Relaxed structures: Fm-3m ScSb(100) on Pa-3 PdAs2(100)

2 cells of ScSb(100) on 1 of PdAs2(100), with [010] along [010]; the film is strained by +2.4% and +2.4% in the plane and −0.7% along its normal. The learned potential PET-MAD placed the film on the substrate, for up to three pairs of terminations. DFT then relaxed up to 6 Å on each side of the interface, with the rest of the substrate held and the rest of the film rigid, and the same atoms of each slab alone.

The interface (16 As, 8 Pd, 8 Sb and 8 Sc atoms), relaxed in r2SCAN+rVV10:
40
Lattice="6.01 0 0 0 6.01 0 0 0 34.56" pbc="T T F"
As 5.234 0.868 6.563
As 3.777 3.872 6.562
Pd 3.049 0.061 7.316
Pd 5.965 3.07 7.314
As 2.318 2.389 7.789
As 0.685 5.396 7.789
As 5.302 2.295 9.546
As 3.713 5.301 9.549
Pd 2.995 2.997 10.217
Pd 0.011 6.003 10.22
As 2.297 0.705 10.901
As 0.71 3.709 10.9
As 5.336 0.673 12.536
As 3.679 3.678 12.535
Pd 5.998 2.988 13.192
Pd 3.017 5.993 13.192
As 2.273 2.267 13.877
As 0.732 5.271 13.878
As 5.287 2.406 15.591
As 3.726 5.411 15.592
Pd 6.003 0.129 16.212
Pd 3.01 3.133 16.212
As 2.244 0.909 16.864
As 0.758 3.914 16.865
Sc 2.866 2.863 19.06
Sc 0.131 5.868 19.06
Sb 5.855 2.792 19.155
Sb 3.152 5.797 19.156
Sc 2.968 0.138 22.047
Sb 5.988 0.119 22.017
Sc 0.026 3.143 22.047
Sb 3.016 3.124 22.017
Sb 2.998 0.125 24.908
Sb 6.003 3.13 24.908
Sc 6.006 0.124 24.989
Sc 3.001 3.129 24.989
Sc 2.999 0.128 27.717
Sc 6.004 3.133 27.717
Sb 6.006 0.127 27.984
Sb 3.002 3.132 27.984

The strained slab of Fm-3m ScSb(100) alone (8 Sb and 8 Sc atoms), relaxed in r2SCAN+rVV10:
16
Lattice="6.01 0 0 0 6.01 0 0 0 22.4" pbc="T T F"
Sb 2.998 0.115 6.724
Sb 6.003 3.12 6.724
Sc 6.003 0.117 6.974
Sc 2.996 3.119 6.974
Sc 2.997 0.112 9.692
Sc 6.002 3.118 9.692
Sb 6.002 0.113 9.798
Sb 2.997 3.118 9.798
Sb 2.996 0.11 12.623
Sb 6.001 3.115 12.623
Sc 6.003 0.11 12.705
Sc 2.998 3.115 12.705
Sc 2.997 0.114 15.432
Sc 6.002 3.119 15.432
Sb 6.004 0.113 15.7
Sb 2.999 3.118 15.7
